Relaxed structures from a DFT study of CH3CHCH3 adsorbed on Ni/Si-terminated NiSi(111)

They can include metastable forms and reference structures, such as a clean host or a free molecule. Learned potentials proposed many of the starting structures, and made any amorphous part.

A slab (C3H7Ni42Si48), relaxed in rev-vdW-DF2 with the first 51 atoms held:
100
Lattice="12.2077 0 0 -3.6401 9.4845 0 0 0 25" pbc="T T F"
Si 10.925 0.632 6
Si 5.643 3.794 6
Si 0.36 6.955 6
Ni 10.224 2.833 6.214
Ni 4.942 5.995 6.214
Ni -0.341 9.156 6.214
Si 5.426 0.475 6.349
Si 0.144 3.637 6.349
Si 7.069 6.798 6.349
Si 1.746 1.488 6.425
Si 8.671 4.65 6.425
Si 3.389 7.811 6.425
Ni 3.874 2.291 6.56
Ni -1.409 5.453 6.56
Ni 5.516 8.614 6.56
Si 8.455 1.331 6.774
Si 3.172 4.492 6.774
Si -2.11 7.654 6.774
Ni 6.365 2.25 7.511
Ni 1.083 5.412 7.511
Ni 8.008 8.573 7.511
Ni -0.119 1.743 7.78
Ni 6.806 4.905 7.78
Ni 1.523 8.066 7.78
Si 9.998 2.662 8.517
Si 4.716 5.824 8.517
Si -0.567 8.985 8.517
Ni 2.372 1.702 8.731
Ni 9.297 4.863 8.731
Ni 4.015 8.025 8.731
Si 6.102 0.357 8.942
Si 4.499 2.505 8.866
Si 0.82 3.518 8.942
Si -0.783 5.667 8.866
Si 7.745 6.68 8.942
Si 6.142 8.828 8.866
Ni 8.229 1.16 9.077
Ni 2.947 4.321 9.077
Ni -2.336 7.483 9.077
Si 0.603 0.2 9.291
Si 7.528 3.361 9.291
Si 2.246 6.522 9.291
Ni 10.721 1.119 10.028
Ni 5.438 4.28 10.028
Ni 0.156 7.441 10.028
Ni 4.236 0.612 10.296
Ni -1.046 3.773 10.296
Ni 5.879 6.934 10.296
Si 2.147 1.531 11.033
Si 9.072 4.692 11.033
Si 3.789 7.854 11.033
Ni 6.723 0.553 11.224
Ni 1.444 3.721 11.226
Ni 8.349 6.887 11.254
Si 8.857 1.351 11.408
Si 3.584 4.52 11.429
Si -1.71 7.662 11.417
Si 5.169 2.368 11.485
Si -0.116 5.528 11.502
Si 6.808 8.701 11.464
Ni 0.379 0.007 11.576
Ni 7.304 3.171 11.576
Ni 2.028 6.33 11.577
Si -0.313 2.229 11.792
Si 6.601 5.383 11.765
Si 1.319 8.546 11.797
Ni 9.773 3.14 12.538
Ni -0.803 9.459 12.543
Ni 4.48 6.312 12.62
Ni 4.927 8.944 12.835
Ni 3.284 2.61 12.854
Ni -2.017 5.783 12.869
Si 6.551 0.273 13.619
Si 1.274 3.466 13.631
Si 8.14 6.617 13.646
Ni 5.733 2.508 13.709
Ni 0.433 5.696 13.727
Ni 7.361 8.853 13.677
Si 0.924 0.04 13.934
Si 7.869 3.185 13.936
Ni 6.433 4.998 13.928
Si 2.56 6.407 13.942
Si 9.511 1.23 14.004
Ni -0.493 1.872 13.984
Si 4.223 4.38 14.009
Si -1.086 7.566 14.034
Ni 1.116 8.199 13.99
Si 4.196 0.915 14.237
Si -1.089 4.075 14.242
Si 5.782 7.294 14.326
C 5.416 7.278 16.221
H 3.745 8.707 16.21
H 4.739 6.413 16.356
H 5.33 9.434 16.586
H 7.191 6.079 16.722
C 4.704 8.537 16.723
H 7.431 7.837 16.866
C 6.704 7.021 17.015
H 4.496 8.444 17.802
H 6.479 6.967 18.093

A slab (C3H7Ni42Si48), relaxed in rev-vdW-DF2 with the first 51 atoms held:
100
Lattice="12.2077 0 0 -3.6401 9.4845 0 0 0 25" pbc="T T F"
Si 10.925 0.632 6
Si 5.643 3.794 6
Si 0.36 6.955 6
Ni 10.224 2.833 6.214
Ni 4.942 5.995 6.214
Ni -0.341 9.156 6.214
Si 5.426 0.475 6.349
Si 0.144 3.637 6.349
Si 7.069 6.798 6.349
Si 1.746 1.488 6.425
Si 8.671 4.65 6.425
Si 3.389 7.811 6.425
Ni 3.874 2.291 6.56
Ni -1.409 5.453 6.56
Ni 5.516 8.614 6.56
Si 8.455 1.331 6.774
Si 3.172 4.492 6.774
Si -2.11 7.654 6.774
Ni 6.365 2.25 7.511
Ni 1.083 5.412 7.511
Ni 8.008 8.573 7.511
Ni -0.119 1.743 7.78
Ni 6.806 4.905 7.78
Ni 1.523 8.066 7.78
Si 9.998 2.662 8.517
Si 4.716 5.824 8.517
Si -0.567 8.985 8.517
Ni 2.372 1.702 8.731
Ni 9.297 4.863 8.731
Ni 4.015 8.025 8.731
Si 6.102 0.357 8.942
Si 4.499 2.505 8.866
Si 0.82 3.518 8.942
Si -0.783 5.667 8.866
Si 7.745 6.68 8.942
Si 6.142 8.828 8.866
Ni 8.229 1.16 9.077
Ni 2.947 4.321 9.077
Ni -2.336 7.483 9.077
Si 0.603 0.2 9.291
Si 7.528 3.361 9.291
Si 2.246 6.522 9.291
Ni 10.721 1.119 10.028
Ni 5.438 4.28 10.028
Ni 0.156 7.441 10.028
Ni 4.236 0.612 10.296
Ni -1.046 3.773 10.296
Ni 5.879 6.934 10.296
Si 2.147 1.531 11.033
Si 9.072 4.692 11.033
Si 3.789 7.854 11.033
Ni 1.44 3.714 11.225
Ni 8.369 6.883 11.226
Ni 6.707 0.564 11.255
Si 8.855 1.339 11.417
Si 3.574 4.512 11.408
Si -1.698 7.681 11.429
Si 5.165 2.377 11.465
Si -0.114 5.529 11.485
Si 6.809 8.69 11.502
Ni 0.385 0.007 11.576
Ni 7.304 3.168 11.576
Ni 2.022 6.332 11.575
Si -0.324 2.223 11.798
Si 6.613 5.391 11.791
Si 1.319 8.544 11.765
Ni 9.762 3.136 12.544
Ni 4.49 6.302 12.537
Ni -0.802 9.472 12.618
Ni 3.284 2.62 12.836
Ni -1.999 5.772 12.854
Ni 4.908 8.944 12.869
Si 6.497 0.293 13.647
Si 1.269 3.433 13.62
Si 8.199 6.627 13.631
Ni 5.718 2.528 13.68
Ni 0.45 5.669 13.708
Ni 7.358 8.857 13.727
Si 0.917 0.083 13.939
Si 7.848 3.202 13.935
Si 2.587 6.346 13.934
Ni 1.149 8.158 13.928
Si 9.479 1.243 14.033
Ni -0.526 1.876 13.992
Si 4.229 4.392 14
Ni 6.433 5.033 13.983
Si -1.06 7.541 14.009
Si -1.087 4.077 14.237
Si 5.836 7.236 14.242
Si 4.139 0.969 14.326
C 3.75 0.946 16.215
H 2.292 2.591 16.232
H 2.958 0.178 16.314
H 3.956 3.079 16.652
H 1.685 8.975 16.705
C 3.209 2.274 16.751
H 5.817 1.19 16.892
C 4.977 0.487 17.016
H 2.97 2.176 17.823
H 4.732 0.443 18.09

A slab (C3H7Ni42Si48), relaxed in rev-vdW-DF2 with the first 51 atoms held:
100
Lattice="12.2077 0 0 -3.6401 9.4845 0 0 0 25" pbc="T T F"
Si 10.925 0.632 6
Si 5.643 3.794 6
Si 0.36 6.955 6
Ni 10.224 2.833 6.214
Ni 4.942 5.995 6.214
Ni -0.341 9.156 6.214
Si 5.426 0.475 6.349
Si 0.144 3.637 6.349
Si 7.069 6.798 6.349
Si 1.746 1.488 6.425
Si 8.671 4.65 6.425
Si 3.389 7.811 6.425
Ni 3.874 2.291 6.56
Ni -1.409 5.453 6.56
Ni 5.516 8.614 6.56
Si 8.455 1.331 6.774
Si 3.172 4.492 6.774
Si -2.11 7.654 6.774
Ni 6.365 2.25 7.511
Ni 1.083 5.412 7.511
Ni 8.008 8.573 7.511
Ni -0.119 1.743 7.78
Ni 6.806 4.905 7.78
Ni 1.523 8.066 7.78
Si 9.998 2.662 8.517
Si 4.716 5.824 8.517
Si -0.567 8.985 8.517
Ni 2.372 1.702 8.731
Ni 9.297 4.863 8.731
Ni 4.015 8.025 8.731
Si 6.102 0.357 8.942
Si 4.499 2.505 8.866
Si 0.82 3.518 8.942
Si -0.783 5.667 8.866
Si 7.745 6.68 8.942
Si 6.142 8.828 8.866
Ni 8.229 1.16 9.077
Ni 2.947 4.321 9.077
Ni -2.336 7.483 9.077
Si 0.603 0.2 9.291
Si 7.528 3.361 9.291
Si 2.246 6.522 9.291
Ni 10.721 1.119 10.028
Ni 5.438 4.28 10.028
Ni 0.156 7.441 10.028
Ni 4.236 0.612 10.296
Ni -1.046 3.773 10.296
Ni 5.879 6.934 10.296
Si 2.147 1.531 11.033
Si 9.072 4.692 11.033
Si 3.789 7.854 11.033
Ni 6.722 0.553 11.226
Ni 1.443 3.721 11.226
Ni 8.349 6.887 11.255
Si 8.856 1.35 11.408
Si 3.584 4.519 11.429
Si -1.71 7.662 11.417
Si 5.169 2.368 11.485
Si -0.116 5.528 11.502
Si 6.808 8.7 11.466
Ni 0.379 0.007 11.576
Ni 7.304 3.17 11.575
Ni 2.028 6.329 11.576
Si -0.312 2.229 11.791
Si 6.602 5.382 11.765
Si 1.318 8.545 11.798
Ni 9.773 3.14 12.536
Ni -0.804 9.459 12.544
Ni 4.481 6.31 12.617
Ni 4.927 8.943 12.836
Ni 3.283 2.61 12.854
Ni -2.018 5.782 12.869
Si 6.551 0.271 13.621
Si 1.273 3.465 13.631
Si 8.14 6.616 13.648
Ni 5.733 2.507 13.708
Ni 0.433 5.695 13.727
Ni 7.36 8.85 13.681
Si 0.923 0.039 13.936
Si 7.869 3.184 13.934
Ni 6.432 4.996 13.928
Si 2.56 6.405 13.938
Si 9.512 1.23 14
Ni -0.493 1.871 13.983
Si 4.222 4.38 14.009
Si -1.086 7.566 14.034
Ni 1.116 8.199 13.993
Si 4.195 0.915 14.237
Si -1.089 4.073 14.242
Si 5.78 7.291 14.326
C 5.379 7.261 16.213
H 3.996 8.969 16.239
H 4.553 6.527 16.295
H 6.877 5.725 16.697
H 5.675 9.376 16.683
C 4.893 8.604 16.762
H 7.453 7.396 16.9
C 6.578 6.735 17.015
H 4.638 8.501 17.831
H 6.326 6.696 18.088

A slab (C3H7Ni42Si48), relaxed in rev-vdW-DF2 with the first 51 atoms held:
100
Lattice="12.2077 0 0 -3.6401 9.4845 0 0 0 25" pbc="T T F"
Si 10.925 0.632 6
Si 5.643 3.794 6
Si 0.36 6.955 6
Ni 10.224 2.833 6.214
Ni 4.942 5.995 6.214
Ni -0.341 9.156 6.214
Si 5.426 0.475 6.349
Si 0.144 3.637 6.349
Si 7.069 6.798 6.349
Si 1.746 1.488 6.425
Si 8.671 4.65 6.425
Si 3.389 7.811 6.425
Ni 3.874 2.291 6.56
Ni -1.409 5.453 6.56
Ni 5.516 8.614 6.56
Si 8.455 1.331 6.774
Si 3.172 4.492 6.774
Si -2.11 7.654 6.774
Ni 6.365 2.25 7.511
Ni 1.083 5.412 7.511
Ni 8.008 8.573 7.511
Ni -0.119 1.743 7.78
Ni 6.806 4.905 7.78
Ni 1.523 8.066 7.78
Si 9.998 2.662 8.517
Si 4.716 5.824 8.517
Si -0.567 8.985 8.517
Ni 2.372 1.702 8.731
Ni 9.297 4.863 8.731
Ni 4.015 8.025 8.731
Si 6.102 0.357 8.942
Si 4.499 2.505 8.866
Si 0.82 3.518 8.942
Si -0.783 5.667 8.866
Si 7.745 6.68 8.942
Si 6.142 8.828 8.866
Ni 8.229 1.16 9.077
Ni 2.947 4.321 9.077
Ni -2.336 7.483 9.077
Si 0.603 0.2 9.291
Si 7.528 3.361 9.291
Si 2.246 6.522 9.291
Ni 10.721 1.119 10.028
Ni 5.438 4.28 10.028
Ni 0.156 7.441 10.028
Ni 4.236 0.612 10.296
Ni -1.046 3.773 10.296
Ni 5.879 6.934 10.296
Si 2.147 1.531 11.033
Si 9.072 4.692 11.033
Si 3.789 7.854 11.033
Ni 1.439 3.715 11.231
Ni 8.369 6.884 11.227
Ni 6.704 0.563 11.261
Si 8.854 1.336 11.418
Si 3.574 4.512 11.411
Si -1.698 7.687 11.424
Si 5.164 2.378 11.459
Si -0.113 5.531 11.479
Si 6.807 8.689 11.505
Ni 0.383 0.006 11.572
Ni 7.305 3.169 11.572
Ni 2.022 6.332 11.575
Si -0.323 2.223 11.8
Si 6.611 5.39 11.791
Si 1.316 8.544 11.772
Ni 9.762 3.135 12.54
Ni 4.488 6.302 12.541
Ni -0.808 9.477 12.639
Ni 3.287 2.619 12.835
Ni -2.001 5.766 12.846
Ni 4.905 8.942 12.872
Si 1.271 3.427 13.631
Si 8.199 6.631 13.63
Si 6.495 0.289 13.658
Ni 5.722 2.53 13.661
Ni 0.456 5.668 13.7
Ni 7.355 8.859 13.732
Si 0.907 0.105 13.924
Si 7.851 3.207 13.927
Si 2.587 6.358 13.936
Ni 1.144 8.164 13.943
Si 9.473 1.244 14.034
Ni -0.536 1.885 13.997
Si 4.227 4.391 14.008
Ni 6.432 5.035 13.982
Si -1.056 7.528 13.982
Si -1.087 4.083 14.231
Si 5.834 7.235 14.247
Si 4.146 0.967 14.342
C 3.792 1.188 16.231
H 3.068 2.026 16.243
H 5.503 2.545 16.524
H -1.431 9.163 16.49
H 5.842 0.844 16.917
H 0.2 8.597 16.917
C -0.473 9.468 16.938
C 5.07 1.631 16.957
H 2.972 0.232 17.995
H 4.848 1.827 18.019
